Relaxed structures from a DFT study of a Ga dangling bond (backed by three N) near the interface of Si3N4 on the polar faces of GaN

They can include metastable forms and reference structures, such as a clean host or a free molecule. Learned potentials proposed many of the starting structures, and made any amorphous part.

A reaction's end (Ga75H23N146Si50), relaxed in r2SCAN:
294
Lattice="11.4786 0 0 -0.4415 11.4701 0 -0.2932 -0.2245 23.9293" pbc="T T T"
H 7.242 10.305 0.023
N 10.159 1.23 0.448
N 0.031 6.628 0.546
N 9.181 4.402 0.689
N 1.685 0.432 0.84
N 6.992 1.965 0.796
N 3.838 2.713 0.84
N 0.761 3.565 0.839
N 6.13 4.98 0.764
N 2.167 8.857 0.828
N 10.538 9.635 0.781
N 4.302 11.092 0.784
N 3.057 5.776 0.861
N 8.303 7.355 0.926
N 5.264 8.079 0.891
N 7.417 10.405 1.012
Ga 8.736 2.498 1.253
Ga 10.133 7.84 1.345
Ga 9.232 10.972 1.317
Ga 6.528 0.274 1.448
Ga 0.403 1.678 1.36
Ga 5.691 3.171 1.407
Ga 10.949 4.874 1.419
Ga 4.752 6.262 1.411
Ga 1.784 7.03 1.361
Ga 0.841 10.182 1.383
Ga 3.371 0.901 1.455
Ga 2.583 4.086 1.463
Ga 7.844 5.56 1.458
Ga 3.916 9.338 1.49
Ga 6.997 8.615 1.557
N 0.356 1.742 3.336
N 8.796 2.505 3.269
N 10.967 4.833 3.338
N 1.694 7.092 3.346
N 10.105 7.849 3.307
N 9.22 10.939 3.296
N 6.533 0.198 3.401
N 3.474 0.949 3.404
N 5.655 3.261 3.367
N 2.571 4.004 3.405
N 7.874 5.551 3.378
N 4.816 6.319 3.38
N 3.91 9.365 3.409
N 0.815 10.124 3.358
N 7.002 8.614 3.46
Ga 1.682 0.451 3.985
Ga 10.091 1.238 3.989
Ga 7.013 1.998 3.959
Ga 3.902 2.735 4.024
Ga 0.803 3.511 3.995
Ga 9.21 4.268 3.979
Ga 6.102 5.031 4.018
Ga 3.025 5.81 3.978
Ga -0.051 6.604 4.01
Ga 8.351 7.336 4.012
Ga 2.122 8.863 4.017
Ga 10.531 9.648 3.972
Ga 7.456 10.429 4.004
Ga 5.229 8.085 4.055
Ga 4.344 11.158 4.054
N 7.009 1.989 5.93
N 9.214 4.276 5.929
N 3.025 5.811 5.941
N 10.529 9.65 5.932
N 1.689 0.46 5.957
N 10.094 1.226 5.953
N 3.905 2.744 5.974
N 0.811 3.514 5.95
N 6.115 5.035 5.959
N -0.064 6.586 5.954
N 8.343 7.345 5.952
N 5.228 8.098 5.988
N 2.132 8.878 5.965
N 7.455 10.417 5.956
N 4.344 11.162 5.997
Ga 6.561 0.211 6.597
Ga 3.447 0.968 6.618
Ga 0.381 1.735 6.618
Ga 8.764 2.495 6.585
Ga 5.675 3.246 6.591
Ga 2.582 4.029 6.589
Ga 10.978 4.794 6.58
Ga 7.884 5.555 6.561
Ga 4.786 6.303 6.597
Ga 1.714 7.088 6.588
Ga 10.103 7.878 6.592
Ga 7.005 8.627 6.573
Ga 3.896 9.373 6.61
Ga 0.811 10.153 6.615
Ga 9.217 10.914 6.606
N 8.762 2.499 8.539
N 5.671 3.24 8.543
N 2.589 4.028 8.543
N 10.989 4.8 8.529
N 7.882 5.567 8.498
N 4.794 6.294 8.544
N 1.72 7.093 8.531
N 10.109 7.902 8.538
N 7 8.63 8.517
N 3.895 9.361 8.549
N 6.549 0.198 8.559
N 3.448 0.971 8.574
N 0.393 1.736 8.593
N 0.821 10.151 8.585
N 9.216 10.914 8.566
Ga 9.208 4.304 9.127
Ga -0.052 6.606 9.132
Ga 8.336 7.356 9.118
Ga 5.238 8.087 9.14
Ga 10.091 1.232 9.191
Ga 6.996 1.981 9.189
Ga 3.9 2.756 9.212
Ga 0.841 3.536 9.209
Ga 6.131 5.021 9.156
Ga 3.019 5.807 9.196
Ga 2.138 8.863 9.219
Ga 7.444 10.4 9.183
Ga 4.32 11.145 9.175
Ga 1.709 0.446 9.275
Ga 10.547 9.674 9.267
N 8.346 7.376 11.033
N 10.079 1.25 11.141
N 9.203 4.341 11.053
N 6.146 4.988 11.108
N 3.015 5.814 11.141
N -0.054 6.642 11.052
N 5.251 8.053 11.077
N 4.277 11.098 11.112
N 6.998 1.962 11.158
N 3.898 2.764 11.168
N 0.846 3.576 11.187
N 2.153 8.836 11.178
N 7.429 10.398 11.154
N 1.716 0.439 11.262
N 10.556 9.727 11.276
Ga 10.964 4.88 11.647
Ga 6.476 0.159 11.72
Ga 8.777 2.566 11.705
Ga 7.875 5.624 11.718
Ga 4.805 6.257 11.706
Ga 10.094 7.897 11.723
Ga 7.004 8.589 11.705
Ga 0.378 1.778 11.784
Ga 5.671 3.221 11.775
Ga 1.68 7.054 11.818
Ga 3.937 9.285 11.756
Ga 9.136 10.995 11.838
Ga 3.491 0.971 11.86
Ga 2.611 4.067 11.918
Ga 0.932 10.105 11.997
H 0.293 1.786 13.333
H 0.044 0.151 13.387
H 3.76 1.128 13.445
H 10.882 10.896 13.418
N 6.081 -0.006 13.549
N 8.935 2.945 13.559
N 10.796 5.195 13.585
N 8.09 5.778 13.635
N 5.016 6.097 13.602
N 10.006 7.824 13.626
N 6.988 8.279 13.594
N 1.409 7.114 13.742
N 4.066 8.671 13.748
N 2.943 4.273 13.799
N 5.569 3.133 13.86
N 8.986 -0.009 13.951
H -0.011 4.532 14.005
N 1.578 9.793 13.983
H 6.54 3.376 14.09
Si 9.152 4.568 14.086
H 4.265 9.609 14.132
Si 8.409 7.422 14.151
Si 5.502 7.603 14.198
Si -0.213 6.834 14.267
Si 4.551 4.645 14.354
H 0.442 2.677 14.456
Si 2.393 8.321 14.492
H 9.262 10.951 14.508
Si 5.568 1.325 14.575
Si 6.93 11.175 14.627
Si 8.811 1.71 14.724
N 0.547 3.401 15.174
N 7.225 1.376 15.287
Si 2.171 3.902 15.272
Si 0.893 10.569 15.279
N 1.498 0.787 15.506
N 10.665 10.609 15.729
N 3.359 2.723 15.845
N 9.202 4.32 15.753
N 4.637 0.44 15.908
N 10.088 1.821 15.913
N 5.7 7.635 15.91
N 8.476 7.864 15.859
N 6.574 10.165 15.931
N -0.386 6.784 16.019
N 4.703 4.818 16.087
Si 10.608 3.447 16.184
N 2.81 8.026 16.18
Si -0.12 0.78 16.3
Si 3.001 1.162 16.279
H 9.043 5.109 16.365
N 1.953 5.249 16.404
Si 7.04 8.583 16.445
Si 9.809 7.583 16.906
Si 4.382 7.911 16.908
N 1.302 10.024 16.924
Si 5.261 10.853 16.926
Si 4.53 3.324 16.98
H 6.413 2.044 17.062
Si 3.448 5.383 17.207
Si 0.498 5.742 17.159
Si -0.35 10.186 17.34
N 4.254 9.559 17.545
N 11.067 4.199 17.623
Si 2.52 9.149 17.619
N 5.688 2.345 17.72
H 6.811 6.036 17.84
N 2.582 1.343 17.929
N -0.142 0.31 18.029
N 10.314 8.899 17.968
N 9.396 6.428 18.093
N 4.071 6.683 18.108
N 6.852 0.109 18.178
N 3.492 3.988 18.199
N 7.089 8.757 18.158
H 2.044 0.6 18.349
N 0.606 6.733 18.597
H 8.728 2.129 18.685
Si 7.926 5.981 18.798
Si 2.665 2.72 18.938
Si 7.371 10.35 18.888
N 9.638 2.194 19.135
Si 10.059 3.875 19.061
Si 5.911 1.263 19.153
N 8.352 4.415 19.339
Si 10.358 0.675 19.437
Si 10.565 6.501 19.379
N 2.109 8.834 19.351
N 8.976 10.66 19.518
Si 6.502 8.114 19.725
Si 10.107 9.282 19.665
Si 4.278 6.264 19.832
N 4.974 -0.077 19.956
N 1.292 3.015 19.97
Si 1.606 7.253 19.952
N 3.807 2.29 20.124
N 10.924 4.967 20.085
N 5.428 4.89 20.171
N 2.567 5.846 20.279
N 7.497 6.849 20.252
N 9.899 7.755 20.333
N 4.895 7.912 20.28
N 6.637 9.743 20.324
N 6.398 2.462 20.37
Si 7.113 4.027 20.44
N 2.14 0.307 20.515
Si 1.122 4.641 20.618
N -0.029 9.876 20.617
Si 1.718 10.051 20.596
Si 3.773 0.73 20.8
Si 4.893 3.356 20.757
Si 4.78 9.726 20.811
N 10.988 0.924 21.148
Si 1.128 1.587 21.061
H -0.386 10.693 21.13
Si 8.691 7.359 21.479
H 0.168 8.223 21.532
N 0.707 7.357 21.571
N 3.138 9.866 21.687
Si 7.259 10.085 21.922
N 8.362 0.276 22.154
N 7.362 4.292 22.178
N 0.773 4.821 22.327
N 8.202 8.736 22.327
N 4.515 3.63 22.416
N 9.544 6.016 22.371
N 5.53 10.139 22.411
H 7.562 0.814 22.509
N 4.077 0.932 22.476
Si 9.802 1.251 22.508
N 1.674 2.293 22.542
N 10.119 3.026 22.525
H 5.494 6.114 22.563
Si -0.164 6.229 22.654
Si 8.967 4.387 22.841
Si 5.785 4.717 22.943
Si 3.427 2.399 23.049
Si 0.379 3.344 23.047
Si 4.051 10.822 22.964
H 1.933 8.632 23.735
H 10.173 9.396 23.689
H 7.954 7.286 23.845
H 5.01 7.911 23.8

A reaction's end (Ga75H23N146Si50), relaxed in r2SCAN:
294
Lattice="11.4786 0 0 -0.4415 11.4701 0 -0.2932 -0.2245 23.9293" pbc="T T T"
H 7.221 10.32 0.023
N 10.157 1.225 0.45
N 0.032 6.62 0.542
N 9.181 4.395 0.687
N 1.681 0.431 0.842
N 6.99 1.964 0.793
N 3.837 2.71 0.835
N 0.76 3.558 0.836
N 6.129 4.977 0.755
N 2.163 8.856 0.823
N 10.535 9.633 0.777
N 4.3 11.089 0.785
N 3.055 5.774 0.857
N 8.3 7.352 0.92
N 5.261 8.077 0.883
N 7.412 10.405 1.011
Ga 8.734 2.495 1.25
Ga 10.131 7.835 1.336
Ga 9.227 10.969 1.313
Ga 6.523 0.276 1.448
Ga 0.399 1.676 1.361
Ga 5.689 3.171 1.401
Ga 10.949 4.87 1.414
Ga 7.842 5.557 1.45
Ga 4.751 6.26 1.401
Ga 1.782 7.028 1.355
Ga 0.837 10.181 1.379
Ga 3.369 0.9 1.452
Ga 2.581 4.084 1.455
Ga 6.995 8.614 1.548
Ga 3.914 9.335 1.485
N 0.35 1.746 3.339
N 8.79 2.509 3.267
N 10.963 4.837 3.335
N 1.688 7.095 3.34
N 10.102 7.85 3.298
N 9.214 10.943 3.292
N 6.527 0.205 3.399
N 3.468 0.954 3.402
N 5.65 3.268 3.36
N 2.566 4.008 3.399
N 7.87 5.555 3.371
N 4.812 6.324 3.373
N 3.905 9.37 3.402
N 0.81 10.128 3.355
N 6.998 8.619 3.452
Ga 1.676 0.456 3.982
Ga 10.083 1.243 3.986
Ga 7.005 2.005 3.955
Ga 3.898 2.742 4.017
Ga 0.8 3.517 3.991
Ga 9.205 4.273 3.973
Ga 6.097 5.037 4.012
Ga 3.021 5.814 3.969
Ga -0.056 6.609 4.004
Ga 8.347 7.342 4.003
Ga 5.225 8.091 4.046
Ga 2.12 8.865 4.008
Ga 10.524 9.65 3.961
Ga 7.448 10.434 3.999
Ga 4.339 11.163 4.048
N 6.997 2.003 5.925
N 9.208 4.287 5.925
N 3.016 5.819 5.933
N 8.337 7.36 5.943
N 10.518 9.657 5.92
N 1.68 0.47 5.96
N 10.081 1.238 5.954
N 3.9 2.758 5.966
N 0.806 3.526 5.951
N 6.108 5.049 5.954
N -0.071 6.598 5.951
N 5.221 8.115 5.978
N 2.129 8.884 5.954
N 7.445 10.429 5.951
N 4.338 11.174 5.989
Ga 6.552 0.227 6.596
Ga 3.448 0.983 6.606
Ga 0.368 1.748 6.605
Ga 8.746 2.51 6.579
Ga 5.668 3.261 6.593
Ga 2.581 4.039 6.586
Ga 10.97 4.807 6.575
Ga 7.879 5.571 6.551
Ga 4.777 6.322 6.585
Ga 1.708 7.098 6.584
Ga 10.095 7.889 6.59
Ga 6.997 8.639 6.567
Ga 3.889 9.388 6.605
Ga 0.801 10.15 6.592
Ga 9.207 10.919 6.593
N 8.734 2.52 8.536
N 5.66 3.267 8.542
N 2.587 4.04 8.546
N 10.98 4.818 8.531
N 7.883 5.592 8.482
N 4.777 6.331 8.523
N 1.712 7.105 8.526
N 10.101 7.921 8.54
N 6.991 8.649 8.509
N 3.884 9.389 8.544
N 6.54 0.223 8.557
N 3.446 0.993 8.558
N 0.369 1.756 8.6
N 0.806 10.14 8.556
N 9.207 10.92 8.556
Ga 9.192 4.323 9.123
Ga 6.12 5.065 9.134
Ga -0.058 6.628 9.134
Ga 8.326 7.378 9.118
Ga 5.227 8.118 9.14
Ga 1.709 0.428 9.189
Ga 10.041 1.239 9.15
Ga 6.966 2.005 9.217
Ga 3.903 2.771 9.238
Ga 0.839 3.57 9.183
Ga 3.018 5.826 9.192
Ga 2.136 8.873 9.219
Ga 7.429 10.418 9.18
Ga 4.315 11.17 9.182
Ga 10.539 9.689 9.271
N 9.191 4.356 11.049
N 6.136 5.081 11.048
N 8.346 7.412 11.034
N 10.038 1.254 11.13
N 3.007 5.822 11.128
N -0.057 6.652 11.054
N 5.242 8.119 11.072
N 7.425 10.428 11.137
N 4.261 11.148 11.115
N 1.661 0.409 11.158
N 6.969 1.99 11.188
N 3.905 2.768 11.19
N 0.836 3.564 11.228
N 2.149 8.855 11.178
N 10.547 9.748 11.305
Ga 0.363 1.74 11.431
Ga 8.739 2.59 11.71
Ga 10.947 4.896 11.651
Ga 7.857 5.657 11.695
Ga 4.796 6.324 11.704
Ga 10.09 7.906 11.74
Ga 6.998 8.625 11.709
Ga 6.461 0.174 11.755
Ga 3.426 0.981 11.849
Ga 5.678 3.328 11.842
Ga 1.687 7.063 11.819
Ga 3.932 9.344 11.775
Ga 2.645 4.077 11.941
Ga 9.118 10.985 11.862
Ga 0.912 10.097 12.002
H 3.12 0.864 13.36
H -0.145 1.228 13.362
H 0.557 1.084 13.633
N 9.038 2.915 13.552
N 10.81 5.201 13.583
N 8.102 5.776 13.617
N 4.852 6.339 13.598
N 10.007 7.821 13.639
N 7.018 8.339 13.613
N 5.714 11.156 13.558
N 5.79 3.746 13.683
N 1.415 7.125 13.738
N 2.975 4.306 13.799
H 6.651 4.281 13.803
N 4.033 8.82 13.771
N 9.091 -0.068 13.913
H 4.743 1.868 13.92
H 0.008 4.537 13.995
N 1.506 9.793 13.97
Si 9.17 4.559 14.073
H 4.182 9.773 14.129
Si 8.409 7.418 14.159
Si 5.47 7.759 14.205
Si 4.594 4.803 14.298
Si -0.202 6.837 14.271
H 0.469 2.632 14.477
Si 2.389 8.342 14.485
H 9.402 10.926 14.464
Si 5.586 0.962 14.629
Si 7.044 10.996 14.602
Si 8.81 1.669 14.697
N 0.573 3.384 15.14
N 7.246 1.242 15.201
Si 2.221 3.88 15.257
Si 0.88 10.559 15.29
N 1.499 0.775 15.524
N 9.216 4.312 15.738
N 10.661 10.606 15.726
N 3.38 2.676 15.834
N 10.093 1.803 15.9
N 5.698 7.645 15.914
N 8.482 7.81 15.875
N 4.636 0.268 15.981
N -0.372 6.767 16.022
N 6.655 10.12 16
N 4.677 4.842 16.064
Si 10.62 3.43 16.16
N 2.814 8.034 16.176
Si -0.126 0.768 16.33
Si 3.032 1.121 16.296
H 9.058 5.096 16.356
N 1.954 5.215 16.406
Si 7.06 8.527 16.49
Si 4.565 3.318 16.917
Si 9.823 7.551 16.913
Si 4.379 7.873 16.92
N 1.303 10.007 16.928
H 6.419 1.984 17.024
Si 5.289 10.761 16.99
Si 3.449 5.352 17.208
Si 0.508 5.714 17.158
Si -0.35 10.163 17.341
N 11.073 4.168 17.61
Si 2.528 9.128 17.627
N 4.277 9.484 17.619
N 5.702 2.308 17.678
H 6.817 6.019 17.849
N 2.594 1.306 17.935
N -0.144 0.284 18.041
N 10.316 8.877 17.969
N 9.407 6.4 18.099
N 4.056 6.654 18.117
N 6.865 0.072 18.202
N 3.528 3.949 18.177
N 7.111 8.708 18.197
H 2.058 0.567 18.363
N 0.612 6.706 18.598
H 8.729 2.101 18.684
Si 7.935 5.96 18.805
Si 2.689 2.696 18.922
Si 7.384 10.313 18.909
Si 10.063 3.848 19.05
Si 5.911 1.246 19.14
N 9.639 2.167 19.134
N 8.359 4.391 19.335
Si 10.357 0.651 19.449
Si 10.575 6.471 19.384
N 2.103 8.813 19.358
N 8.986 10.631 19.534
Si 10.118 9.257 19.672
Si 4.279 6.239 19.835
Si 6.506 8.078 19.754
N 4.978 -0.1 19.957
N 1.313 2.993 19.96
Si 1.611 7.228 19.952
N 3.821 2.263 20.116
N 10.933 4.933 20.078
N 5.434 4.87 20.17
N 2.568 5.816 20.279
N 7.506 6.813 20.271
N 9.908 7.729 20.335
N 4.897 7.878 20.302
N 6.64 9.712 20.341
N 6.403 2.444 20.356
Si 7.119 4.006 20.435
N 2.144 0.284 20.518
Si 1.132 4.615 20.612
N -0.025 9.854 20.631
Si 1.721 10.029 20.604
Si 4.9 3.335 20.749
Si 3.779 0.709 20.798
Si 4.784 9.704 20.815
Si 1.137 1.57 21.055
H -0.384 10.671 21.141
N 10.993 0.909 21.151
Si 8.701 7.334 21.485
H 0.179 8.203 21.533
N 0.714 7.335 21.571
N 3.142 9.848 21.694
Si 7.265 10.061 21.934
N 8.369 0.255 22.157
N 7.366 4.27 22.174
N 0.777 4.801 22.323
N 8.212 8.712 22.333
N 4.519 3.613 22.408
N 9.553 5.993 22.37
N 5.533 10.122 22.421
H 7.565 0.796 22.5
N 4.08 0.919 22.474
Si 9.805 1.237 22.509
N 1.676 2.277 22.539
N 10.12 3.01 22.525
H 5.5 6.102 22.551
Si -0.157 6.209 22.651
Si 8.969 4.37 22.838
Si 5.788 4.704 22.932
Si 3.429 2.387 23.043
Si 0.381 3.328 23.043
Si 4.054 10.81 22.965
H 1.93 8.631 23.731
H 10.169 9.394 23.685
H 7.951 7.291 23.839
H 5.006 7.912 23.793

A reaction's end (Ga75H23N146Si50), relaxed in r2SCAN:
294
Lattice="11.4786 0 0 -0.4415 11.4701 0 -0.2932 -0.2245 23.9293" pbc="T T T"
H 7.246 10.303 0.024
N 10.159 1.23 0.448
N 0.032 6.627 0.546
N 9.182 4.402 0.688
N 1.685 0.432 0.843
N 6.992 1.965 0.799
N 3.837 2.713 0.84
N 0.761 3.565 0.839
N 6.131 4.979 0.765
N 2.166 8.856 0.832
N 10.538 9.634 0.784
N 4.301 11.09 0.784
N 3.056 5.776 0.865
N 8.303 7.354 0.928
N 5.263 8.078 0.894
N 7.417 10.404 1.014
Ga 8.737 2.498 1.253
Ga 10.134 7.838 1.348
Ga 9.232 10.972 1.318
Ga 6.527 0.273 1.448
Ga 0.402 1.678 1.361
Ga 5.69 3.171 1.409
Ga 10.949 4.873 1.42
Ga 4.751 6.261 1.413
Ga 1.783 7.028 1.366
Ga 0.841 10.182 1.387
Ga 3.371 0.901 1.457
Ga 2.582 4.085 1.466
Ga 7.844 5.559 1.46
Ga 3.916 9.338 1.494
Ga 6.998 8.614 1.558
N 0.356 1.742 3.339
N 8.796 2.505 3.271
N 10.968 4.833 3.341
N 10.107 7.847 3.31
N 9.221 10.938 3.298
N 6.532 0.197 3.402
N 3.473 0.949 3.408
N 5.653 3.261 3.37
N 2.57 4.003 3.409
N 7.875 5.55 3.38
N 4.814 6.317 3.384
N 1.693 7.09 3.353
N 3.909 9.365 3.413
N 0.816 10.124 3.362
N 7.002 8.613 3.462
Ga 1.681 0.451 3.99
Ga 10.092 1.238 3.992
Ga 7.012 1.997 3.959
Ga 3.9 2.735 4.031
Ga 0.803 3.51 4
Ga 9.211 4.268 3.982
Ga 6.102 5.03 4.02
Ga 3.024 5.807 3.984
Ga -0.052 6.602 4.017
Ga 8.352 7.336 4.015
Ga 2.121 8.863 4.022
Ga 10.532 9.647 3.975
Ga 7.456 10.428 4.004
Ga 5.229 8.083 4.056
Ga 4.343 11.159 4.057
N 7.007 1.99 5.929
N 9.217 4.277 5.933
N 10.532 9.648 5.935
N 1.689 0.459 5.965
N 10.094 1.226 5.957
N 3.901 2.745 5.983
N 0.81 3.512 5.957
N 6.116 5.034 5.962
N 3.022 5.806 5.95
N -0.065 6.583 5.964
N 8.346 7.346 5.956
N 5.227 8.097 5.99
N 2.13 8.877 5.971
N 7.455 10.415 5.955
N 4.343 11.162 6.002
Ga 6.563 0.211 6.596
Ga 3.446 0.969 6.626
Ga 0.381 1.734 6.627
Ga 8.762 2.496 6.584
Ga 5.674 3.246 6.594
Ga 2.576 4.026 6.605
Ga 10.981 4.79 6.594
Ga 7.886 5.555 6.563
Ga 4.785 6.302 6.6
Ga 1.713 7.088 6.595
Ga 10.105 7.88 6.602
Ga 7.006 8.626 6.574
Ga 3.895 9.371 6.61
Ga 0.81 10.153 6.623
Ga 9.218 10.911 6.605
N 8.756 2.502 8.534
N 5.668 3.241 8.546
N 10.996 4.792 8.547
N 7.883 5.569 8.499
N 4.79 6.292 8.546
N 1.719 7.094 8.537
N 7 8.628 8.516
N 3.894 9.358 8.55
N 6.553 0.197 8.557
N 3.447 0.973 8.587
N 0.391 1.73 8.603
N 2.577 4.023 8.568
N 10.113 7.908 8.551
N 0.821 10.154 8.598
N 9.22 10.909 8.561
Ga 9.206 4.304 9.129
Ga -0.052 6.604 9.142
Ga 8.338 7.357 9.122
Ga 5.239 8.086 9.14
Ga 10.08 1.228 9.185
Ga 6.994 1.982 9.192
Ga 3.901 2.76 9.221
Ga 6.132 5.023 9.157
Ga 3.016 5.808 9.2
Ga 2.137 8.863 9.227
Ga 7.451 10.397 9.181
Ga 4.326 11.141 9.164
Ga 1.707 0.446 9.291
Ga 0.833 3.515 9.254
Ga 10.548 9.683 9.287
N 8.351 7.381 11.036
N 10.049 1.242 11.114
N 9.2 4.344 11.052
N 6.147 4.994 11.103
N 3.011 5.816 11.144
N -0.055 6.638 11.061
N 5.253 8.054 11.075
N 7.445 10.389 11.142
N 4.292 11.089 11.103
N 6.99 1.96 11.16
N 3.901 2.773 11.189
N 2.152 8.839 11.184
N 1.731 0.435 11.292
N 0.827 3.523 11.26
N 10.562 9.749 11.32
Ga 6.498 0.143 11.711
Ga 8.773 2.567 11.697
Ga 10.959 4.872 11.659
Ga 7.875 5.629 11.717
Ga 4.807 6.261 11.706
Ga 10.096 7.903 11.736
Ga 7.006 8.592 11.706
Ga 3.527 0.97 11.805
Ga 5.684 3.235 11.796
Ga 1.677 7.059 11.822
Ga 3.941 9.282 11.758
Ga 0.324 1.704 11.861
Ga 2.603 4.08 11.932
Ga 9.129 11.004 11.875
Ga 0.932 10.103 12.019
H 4.105 1.143 13.442
H 0.012 1.45 13.377
H 2.349 2.221 13.422
N 6.123 -0.103 13.526
N 8.945 2.954 13.548
N 10.793 5.204 13.59
N 8.086 5.782 13.631
N 5.031 6.117 13.598
N 10.001 7.826 13.634
N 6.992 8.291 13.596
H 1.956 1.653 13.707
N 1.401 7.135 13.743
N 4.06 8.685 13.747
N 5.589 3.165 13.847
N 2.956 4.334 13.809
N 9.031 -0.015 13.928
H -0.017 4.538 14.008
N 1.571 9.822 13.968
H 6.555 3.392 14.105
Si 9.147 4.574 14.082
H 4.269 9.625 14.121
Si 8.404 7.423 14.152
Si 5.503 7.621 14.196
Si -0.217 6.839 14.27
Si 4.572 4.664 14.351
Si 5.512 1.261 14.478
H 0.412 2.659 14.45
Si 2.389 8.337 14.486
H 9.333 10.966 14.475
Si 6.963 11.154 14.616
Si 8.808 1.708 14.701
N 0.544 3.392 15.149
N 7.216 1.355 15.224
Si 2.172 3.909 15.265
Si 0.878 10.577 15.269
N 1.498 0.783 15.528
N 9.198 4.327 15.749
N 10.654 10.621 15.693
N 3.353 2.716 15.829
N 4.631 0.414 15.888
N 10.073 1.828 15.911
N 5.694 7.641 15.909
N 8.47 7.851 15.862
N 6.595 10.163 15.937
N -0.387 6.783 16.021
N 4.707 4.817 16.086
Si 10.602 3.45 16.174
N 2.805 8.034 16.173
Si -0.133 0.787 16.288
Si 3.013 1.154 16.286
H 9.039 5.115 16.362
N 1.95 5.244 16.405
Si 7.04 8.578 16.449
Si 9.804 7.576 16.905
Si 4.376 7.915 16.905
N 1.281 10.011 16.907
Si 5.265 10.85 16.912
H 6.392 2.013 17.03
Si 4.532 3.317 16.961
Si 3.45 5.376 17.205
Si 0.497 5.741 17.158
Si -0.37 10.185 17.315
N 4.25 9.561 17.541
N 11.067 4.196 17.615
Si 2.512 9.155 17.609
N 5.682 2.327 17.7
H 6.808 6.036 17.842
N 2.59 1.334 17.933
N -0.156 0.305 18.012
N 10.299 8.902 17.954
N 9.395 6.424 18.093
N 4.064 6.682 18.103
N 6.853 0.105 18.172
N 3.497 3.977 18.188
N 7.087 8.751 18.162
H 2.039 0.596 18.344
N 0.602 6.734 18.595
H 8.739 2.125 18.651
Si 7.924 5.98 18.799
Si 2.668 2.716 18.936
Si 7.368 10.346 18.884
Si 5.913 1.26 19.143
N 9.635 2.192 19.129
Si 10.057 3.873 19.054
N 8.351 4.414 19.337
N 2.106 8.836 19.344
Si 10.354 0.672 19.429
Si 10.563 6.499 19.378
N 8.974 10.658 19.516
Si 6.5 8.112 19.726
Si 10.106 9.283 19.657
Si 4.275 6.265 19.828
Si 1.604 7.254 19.947
N 4.974 -0.075 19.954
N 1.291 3.014 19.963
N 3.801 2.292 20.13
N 10.924 4.963 20.08
N 5.425 4.891 20.168
N 2.563 5.845 20.273
N 7.496 6.847 20.255
N 9.898 7.756 20.328
N 4.892 7.911 20.278
N 6.635 9.742 20.323
N 6.393 2.463 20.359
Si 7.112 4.024 20.436
N 2.139 0.307 20.514
Si 1.121 4.64 20.614
N -0.031 9.877 20.608
Si 1.716 10.052 20.591
Si 3.773 0.73 20.799
Si 4.891 3.357 20.755
Si 4.778 9.727 20.807
N 10.986 0.925 21.142
Si 1.127 1.587 21.057
H -0.389 10.692 21.122
Si 8.691 7.36 21.478
H 0.166 8.222 21.528
N 0.705 7.357 21.568
N 3.136 9.866 21.683
Si 7.258 10.085 21.921
N 8.361 0.276 22.154
N 7.362 4.288 22.175
N 0.772 4.82 22.324
N 8.202 8.736 22.326
N 4.517 3.628 22.415
N 9.545 6.016 22.369
N 5.528 10.138 22.41
H 7.561 0.814 22.51
N 4.076 0.931 22.476
Si 9.801 1.251 22.505
N 1.673 2.292 22.54
N 10.119 3.025 22.525
H 5.497 6.113 22.564
Si -0.164 6.229 22.653
Si 8.967 4.387 22.84
Si 5.786 4.715 22.943
Si 3.427 2.399 23.048
Si 0.379 3.344 23.046
Si 4.049 10.82 22.963
H 1.932 8.63 23.74
H 10.174 9.395 23.692
H 7.956 7.285 23.846
H 5.008 7.91 23.803
